Relaxed structures from a DFT study of the aqueous equilibrium [Ta(C6H4O2)(OH)3(H2O)] ⇌ [TaO(C6H4O2)(OH)2(H2O)]⁻ + H⁺; ligand, in any protonation state: catecholate

They can include metastable forms and fragments. Learned potentials proposed many of the starting structures.

A dissolved species (6 C, 8 H, 6 O and 1 Ta atoms, charge -1, singlet), relaxed in B3LYP-D4 in a continuum of water:
21
pbc="F F F"
Ta 2.227 -0.485 0.056
O 0.415 -1.387 -0.394
C -0.705 -0.821 0.097
C -2.005 -1.264 -0.148
C -3.087 -0.578 0.431
C -2.865 0.538 1.244
C -1.557 0.99 1.494
C -0.481 0.311 0.922
O 0.817 0.639 1.081
H -2.168 -2.137 -0.786
H -4.107 -0.922 0.241
H -3.712 1.068 1.689
H -1.372 1.862 2.127
O 2.866 -1.547 1.337
O 1.438 1.004 -1.78
O 3.482 1.029 0.264
O 2.994 -1.41 -1.515
H 3.326 1.867 -0.195
H 1.035 1.821 -1.443
H 0.74 0.585 -2.309
H 2.72 -1.166 -2.411

A dissolved species (6 C, 10 H, 7 O and 1 Ta atoms, charge -1, singlet), relaxed in B3LYP-D4 in a continuum of water:
24
pbc="F F F"
Ta -1.294 -0.885 -1.526
O 1.636 -1.537 0.834
C 1.504 -0.211 1.106
C 2.098 0.3 2.266
C 2.001 1.659 2.584
C 1.299 2.524 1.739
C 0.707 2.025 0.574
C 0.809 0.667 0.236
O 0.267 0.204 -0.906
H 2.636 -0.39 2.92
H 2.47 2.036 3.496
H 1.211 3.586 1.98
H 0.161 2.683 -0.107
O -2.411 0.552 -2.378
O -2.091 -0.384 0.236
O -0.491 -0.977 -3.343
O -2.73 -2.219 -1.739
O -0.133 -2.439 -0.915
H -3.055 0.985 -1.799
H -1.747 0.369 0.738
H -0.624 -0.284 -4.004
H -2.758 -3.061 -1.264
H -0.457 -3.349 -0.865
H 0.992 -1.857 0.138

A dissolved species (6 C, 8 H, 6 O and 1 Ta atoms, charge -1, singlet), relaxed in B3LYP-D4 in a continuum of water:
21
pbc="F F F"
Ta -0.871 0.618 1.961
O -1.279 -0.577 0.316
C -0.634 -0.304 -0.836
C -0.772 -1.02 -2.025
C -0.035 -0.623 -3.155
C 0.825 0.477 -3.09
C 0.968 1.202 -1.894
C 0.239 0.812 -0.77
O 0.281 1.416 0.434
H -1.447 -1.879 -2.065
H -0.14 -1.181 -4.089
H 1.395 0.779 -3.973
H 1.639 2.063 -1.832
O -1.634 -0.817 3.093
O 1.097 -0.906 2.01
O 0.298 1.55 3.255
O -2.261 1.734 1.99
H 1.253 -1.361 2.854
H 1.233 1.309 3.331
H -1.192 -1.677 3.137
H 1.035 -1.616 1.35

A dissolved species (6 C, 10 H, 7 O and 1 Ta atoms, charge -1, singlet), relaxed in B3LYP-D4 in a continuum of water:
24
pbc="F F F"
Ta 0.39 -1.785 0.178
O -1.315 -0.602 -0.104
C -1.175 0.731 -0.223
C -2.223 1.636 -0.399
C -1.931 3.006 -0.512
C -0.608 3.457 -0.449
C 0.449 2.547 -0.271
C 0.163 1.184 -0.159
O 1.069 0.212 0.014
H -3.252 1.271 -0.448
H -2.746 3.721 -0.651
H -0.389 4.524 -0.537
H 1.486 2.889 -0.22
O 0.81 -1.873 -1.769
O -1.164 -3.043 0.087
O 0.374 -1.405 2.14
O 1.228 -3.587 0.557
O 2.722 -1.596 0.376
H 1.148 -1.097 -2.236
H -1.992 -2.57 -0.086
H 0.351 -0.485 2.436
H 0.57 -4.295 0.594
H 3.095 -2.165 1.07
H 2.939 -0.678 0.612

A dissolved species (6 C, 8 H, 6 O and 1 Ta atoms, charge -1, singlet), relaxed in B3LYP-D4 in a continuum of water:
21
pbc="F F F"
Ta 1.808 -1.827 -0.252
O 0.028 -1.03 -0.682
C -0.697 0.086 -0.474
C -0.935 0.986 -1.524
C -1.712 2.132 -1.327
C -2.263 2.387 -0.068
C -2.029 1.501 0.989
C -1.246 0.355 0.804
O -1.055 -0.484 1.858
H -0.502 0.761 -2.502
H -1.887 2.82 -2.159
H -2.876 3.277 0.099
H -2.45 1.687 1.98
O 0.883 -2.27 1.5
O 3.549 -2.102 0.635
O 1.803 -3.225 -1.357
O 2.608 -0.211 -1.117
H -0.347 -1.167 1.688
H 1.437 -2.532 2.25
H 3.874 -1.481 1.304
H 2.01 0.338 -1.645

A dissolved species (6 C, 8 H, 6 O and 1 Ta atoms, charge -1, singlet), relaxed in B3LYP-D4 in a continuum of water:
21
pbc="F F F"
Ta 0.124 -1.127 -1.584
O -0.21 0.81 -0.985
C -0.181 1.092 0.332
C -0.393 2.348 0.9
C -0.34 2.479 2.298
C -0.078 1.369 3.108
C 0.137 0.102 2.539
C 0.086 -0.031 1.152
O 0.275 -1.174 0.465
H -0.599 3.209 0.258
H -0.506 3.459 2.753
H -0.04 1.483 4.195
H 0.343 -0.772 3.163
O -0.285 -0.593 -3.452
O 0.659 -3.039 -1.641
O 2.015 -0.687 -1.978
O -1.749 -1.762 -1.457
H -1.21 -0.537 -3.732
H 1.6 -3.262 -1.609
H 2.604 -1.216 -2.535
H -2.249 -2.15 -2.189

A dissolved species (6 C, 6 H, 5 O and 1 Ta atoms, charge -1, singlet), relaxed in B3LYP-D4 in a continuum of water:
18
pbc="F F F"
Ta -2.135 -0.431 1.021
O -1.226 0.594 -0.529
C 0.093 0.394 -0.736
C 0.851 0.978 -1.751
C 2.221 0.676 -1.838
C 2.817 -0.196 -0.922
C 2.056 -0.787 0.102
C 0.696 -0.49 0.19
O -0.155 -0.982 1.115
H 0.375 1.659 -2.461
H 2.822 1.131 -2.63
H 3.884 -0.423 -0.998
H 2.511 -1.47 0.824
O -3.547 0.931 0.888
O -2.108 -0.595 2.985
O -2.951 -1.859 0.354
H -3.339 1.874 0.957
H -2.865 -1.005 3.429

A dissolved species (6 C, 10 H, 7 O and 1 Ta atoms, charge -1, singlet), relaxed in B3LYP-D4 in a continuum of water:
24
pbc="F F F"
Ta -1.76 -1.345 0.155
O -0.394 1.928 -1.08
C 0.772 1.529 -0.503
C 1.766 2.487 -0.27
C 2.992 2.128 0.3
C 3.233 0.795 0.647
C 2.248 -0.17 0.416
C 1.016 0.172 -0.164
O 0.092 -0.768 -0.412
H 1.559 3.525 -0.545
H 3.753 2.893 0.473
H 4.186 0.503 1.096
H 2.419 -1.218 0.675
O -1.199 -2.987 1.12
O -1.422 -0.207 1.732
O -2.478 0.295 -0.854
O -1.815 -2.363 -1.548
O -3.628 -1.709 0.702
H -1.123 1.244 -1.024
H -1.197 -3.85 0.684
H -0.608 0.29 1.9
H -2.899 0.139 -1.711
H -1.19 -2.244 -2.276
H -4.322 -1.069 0.488

A dissolved species (6 C, 10 H, 7 O and 1 Ta atoms, charge -1, singlet), relaxed in B3LYP-D4 in a continuum of water:
24
pbc="F F F"
Ta -1.333 -0.426 -1.64
O -0.779 -0.753 2.114
C 0.403 -0.14 1.834
C 1.118 0.453 2.881
C 2.343 1.085 2.645
C 2.865 1.133 1.349
C 2.161 0.539 0.297
C 0.937 -0.109 0.521
O 0.284 -0.708 -0.492
H 0.693 0.413 3.887
H 2.884 1.543 3.477
H 3.819 1.63 1.153
H 2.553 0.557 -0.723
O -3.122 0.006 -2.354
O -1.141 1.48 -1.082
O -1.165 -2.31 -2.283
O -0.468 0.085 -3.364
O -2.312 -1.147 -0.011
H -3.907 0.112 -1.798
H -0.319 1.809 -0.689
H -0.572 -2.578 -2.998
H -0.34 -0.557 -4.077
H -1.326 -0.937 1.298
H -3.276 -1.179 0.053

A dissolved species (6 C, 10 H, 7 O and 1 Ta atoms, charge -1, singlet), relaxed in B3LYP-D4 in a continuum of water:
24
pbc="F F F"
Ta 0.797 -0.325 1.935
O 0.195 -1.644 -1.63
C -0.421 -0.453 -1.847
C -0.757 -0.104 -3.162
C -1.402 1.104 -3.443
C -1.719 1.984 -2.403
C -1.391 1.646 -1.087
C -0.747 0.434 -0.791
O -0.457 0.118 0.482
H -0.501 -0.802 -3.963
H -1.654 1.354 -4.476
H -2.221 2.932 -2.612
H -1.631 2.315 -0.257
O 2.412 -0.839 2.994
O -0.398 -1.44 3.111
O 0.161 1.136 3.128
O 2.085 0.907 1.04
O 1.076 -2.002 0.812
H 2.268 -1.523 3.665
H -0.424 -2.385 2.905
H -0.498 0.961 3.814
H 2.973 1.04 1.399
H 1.748 -2.648 1.07
H 0.505 -1.767 -0.684

A dissolved species (6 C, 8 H, 6 O and 1 Ta atoms, charge -1, singlet), relaxed in B3LYP-D4 in a continuum of water:
21
pbc="F F F"
Ta 2.003 -1.197 -0.944
O 0.834 0.345 2.125
C -0.309 0.626 1.433
C -1.469 0.927 2.155
C -2.658 1.254 1.495
C -2.695 1.277 0.098
C -1.539 0.98 -0.632
C -0.334 0.661 0.015
O 0.78 0.405 -0.695
H -1.423 0.899 3.247
H -3.554 1.486 2.077
H -3.62 1.525 -0.428
H -1.545 0.999 -1.725
O 3.083 0.057 -2.046
O 0.308 -2.228 -1.108
O 2.585 -1.268 0.75
O 2.963 -2.73 -1.723
H 1.489 -0.168 1.586
H 2.847 0.995 -2.06
H -0.542 -1.775 -1.005
H 2.797 -3.07 -2.615

A dissolved species with 12 outer waters (6 C, 32 H, 18 O and 1 Ta atoms, charge -1, singlet), relaxed in B3LYP-D4 in a continuum of water:
57
pbc="F F F"
Ta 0.324 -0.153 -0.405
O -1.131 -1.338 0.494
C -1.576 -0.984 1.72
C -2.497 -1.703 2.48
C -2.868 -1.212 3.743
C -2.324 -0.02 4.231
C -1.396 0.708 3.467
C -1.029 0.224 2.211
O -0.148 0.81 1.378
H -2.912 -2.636 2.091
H -3.589 -1.771 4.347
H -2.619 0.352 5.216
H -0.963 1.64 3.838
O 1.717 1.194 -0.811
O 0.295 -1.337 -1.925
O -0.984 1.055 -1.332
O 1.768 -1.145 0.51
H 1.526 1.965 -1.395
H -0.31 -1.433 -2.712
H -1.042 2.002 -1.084
H 2.692 -1.224 0.163
O 3.199 2.104 1.271
H 2.966 1.45 1.97
H 2.676 1.789 0.488
O -2.282 -4.001 -2.718
H -2.737 -3.39 -2.075
H -2.944 -4.655 -2.987
O 5.545 0.933 0.508
H 5.957 1.472 -0.183
H 4.74 1.442 0.789
O 0.57 3.377 1.735
H 0.282 2.429 1.697
H 1.535 3.305 1.604
O 2.467 -0.047 2.943
H 1.658 0.157 3.437
H 2.148 -0.496 2.12
O 1.193 3.404 -2.394
H 0.458 3.709 -1.81
H 1.89 4.069 -2.291
O -3.276 -2.13 -1.049
H -3.346 -1.354 -1.649
H -2.496 -1.912 -0.487
O -3.021 0.084 -2.735
H -2.295 0.541 -2.22
H -3.631 0.775 -3.031
O -0.804 3.785 -0.581
H -0.317 3.761 0.284
H -1.466 4.488 -0.506
O -1.355 -1.7 -4.019
H -1.711 -2.573 -3.742
H -2.042 -1.055 -3.734
O 0.259 -4.134 -1.482
H 0.391 -3.164 -1.546
H -0.615 -4.26 -1.905
O 4.337 -1.352 -0.412
H 4.809 -0.527 -0.135
H 4.32 -1.317 -1.38

A dissolved species with 12 outer waters (6 C, 32 H, 18 O and 1 Ta atoms, charge -1, singlet), relaxed in B3LYP-D4 in a continuum of water:
57
pbc="F F F"
Ta 0.522 0.463 -0.389
O -1.203 -0.357 0.37
C -1.766 0.208 1.464
C -2.966 -0.189 2.05
C -3.417 0.492 3.193
C -2.674 1.546 3.734
C -1.463 1.947 3.144
C -1.015 1.275 2.007
O 0.12 1.542 1.334
H -3.537 -1.013 1.617
H -4.358 0.192 3.661
H -3.035 2.068 4.624
H -0.875 2.769 3.559
O 2.184 1.543 -0.749
O 0.358 -0.819 -1.839
O -0.403 1.856 -1.45
O 1.824 -0.704 0.584
H 2.072 2.416 -1.17
H -0.397 -0.807 -2.498
H -0.046 2.766 -1.526
H 2.747 -0.737 0.252
O -1.657 -0.746 -3.577
H -2.18 -1.584 -3.539
H -2.228 -0.05 -3.176
O -2.958 -3.169 -3.496
H -2.392 -3.661 -2.842
H -3.835 -3.126 -3.087
O 1.261 4.046 1.453
H 0.733 3.213 1.465
H 2.169 3.696 1.589
O -1.323 -4.438 -1.752
H -1.445 -3.993 -0.876
H -0.407 -4.179 -1.997
O -2.93 1.34 -2.252
H -2.031 1.626 -1.943
H -3.24 2.053 -2.83
O 4.266 -0.233 -0.752
H 4.969 0.087 -0.167
H 3.674 0.544 -0.883
O 1.246 -3.373 -2.025
H 0.996 -2.413 -1.996
H 1.923 -3.454 -2.713
O 2.509 0.273 3.089
H 3.159 -0.347 3.451
H 2.21 -0.14 2.242
O 1.141 4.149 -1.282
H 1.191 4.277 -0.3
H 1.213 5.028 -1.682
O 3.573 2.402 1.549
H 3.293 1.725 2.204
H 3.165 2.077 0.715
O 1.401 -3.425 0.787
H 1.556 -2.451 0.834
H 1.473 -3.599 -0.176
O -1.367 -3.135 0.677
H -1.394 -2.17 0.496
H -0.406 -3.307 0.821

A dissolved species with 12 outer waters (6 C, 32 H, 18 O and 1 Ta atoms, charge -1, singlet), relaxed in B3LYP-D4 in a continuum of water:
57
pbc="F F F"
Ta 1.05 -0.381 0.371
O -0.285 -1.526 -0.772
C -1.587 -1.49 -0.425
C -2.621 -2.085 -1.15
C -3.943 -1.963 -0.684
C -4.215 -1.257 0.49
C -3.175 -0.658 1.224
C -1.863 -0.774 0.765
O -0.776 -0.246 1.367
H -2.391 -2.641 -2.062
H -4.757 -2.426 -1.247
H -5.244 -1.165 0.847
H -3.382 -0.106 2.143
O 1.832 -1.67 1.343
O 0.021 1.391 -0.888
O 1.737 1.158 1.375
O 2.218 -0.418 -1.205
H 1.601 2.118 1.186
H -0.511 2.034 -0.353
H -0.561 1.094 -1.628
H 1.888 -0.121 -2.091
O 2.342 0.818 4.013
H 2.182 0.959 3.046
H 2.094 -0.125 4.147
O 0.381 2.489 4.852
H 1.113 1.853 4.628
H 0.091 2.239 5.742
O 2.974 -2.927 -2.103
H 2.2 -3.453 -1.797
H 2.8 -2.033 -1.721
O -1.463 0.491 -3.004
H -2.057 1.112 -3.454
H -2.035 -0.222 -2.674
O 2.114 -2.313 -4.635
H 1.4 -2.934 -4.846
H 2.45 -2.603 -3.747
O 2.001 3.126 -1.799
H 1.302 2.46 -1.604
H 1.625 3.687 -2.493
O 1.642 -1.894 4.019
H 0.706 -2.02 4.233
H 1.678 -1.875 3.025
O -1.515 1.866 2.941
H -1.191 1.049 2.491
H -0.838 2.088 3.624
O 1.466 3.868 0.856
H 0.486 3.843 0.807
H 1.746 3.786 -0.082
O 1.281 0.167 -3.714
H 0.311 0.195 -3.592
H 1.478 -0.709 -4.121
O -1.23 3.239 0.672
H -1.414 2.811 1.556
H -2.032 3.721 0.422
O 0.583 -4.062 -1.234
H 0.062 -4.417 -1.97
H 0.229 -3.148 -1.089

A dissolved species with 12 outer waters (6 C, 32 H, 18 O and 1 Ta atoms, charge -1, singlet), relaxed in B3LYP-D4 in a continuum of water:
57
pbc="F F F"
Ta 0.548 0.084 -0.06
O -1.096 -1.178 -0.389
C -2.237 -0.876 0.27
C -3.443 -1.569 0.162
C -4.549 -1.134 0.912
C -4.447 -0.023 1.755
C -3.233 0.677 1.867
C -2.134 0.247 1.125
O -0.915 0.819 1.139
H -3.515 -2.437 -0.497
H -5.497 -1.672 0.832
H -5.314 0.308 2.332
H -3.137 1.547 2.522
O 1.454 -0.897 1.165
O -0.543 1.433 -1.677
O 1.606 1.759 0.123
O 1.3 -0.69 -1.703
H 1.729 2.324 -0.674
H -1.226 2.074 -1.341
H -0.865 0.945 -2.471
H 0.829 -0.604 -2.556
O 0.015 3.802 1.294
H -0.154 3.459 2.202
H 0.607 3.12 0.909
O 0.323 -4.549 -2.953
H 0.67 -4.627 -3.855
H 1.056 -4.129 -2.429
O -0.675 -0.281 -3.758
H -0.794 -0.165 -4.712
H -1.083 -1.158 -3.521
O 1.488 -3.594 1.221
H 2.21 -3.869 1.806
H 1.461 -2.605 1.294
O 1.69 0.66 3.524
H 2.447 1.154 3.136
H 1.473 0.029 2.803
O 4.176 -0.93 1.327
H 4.524 -1.105 0.44
H 3.192 -0.974 1.226
O 2.21 -3.295 -1.461
H 2.005 -3.5 -0.519
H 1.928 -2.355 -1.563
O -2.043 3.314 -0.481
H -2.162 4.119 -1.006
H -1.355 3.545 0.196
O -0.254 2.598 3.799
H 0.432 1.887 3.714
H 0.046 3.145 4.541
O 1.533 3.18 -2.284
H 2.145 2.813 -2.94
H 0.748 2.589 -2.31
O 3.708 1.799 1.897
H 2.982 1.881 1.233
H 4.065 0.902 1.715
O -1.601 -2.562 -2.696
H -1.4 -2.158 -1.817
H -0.932 -3.278 -2.811
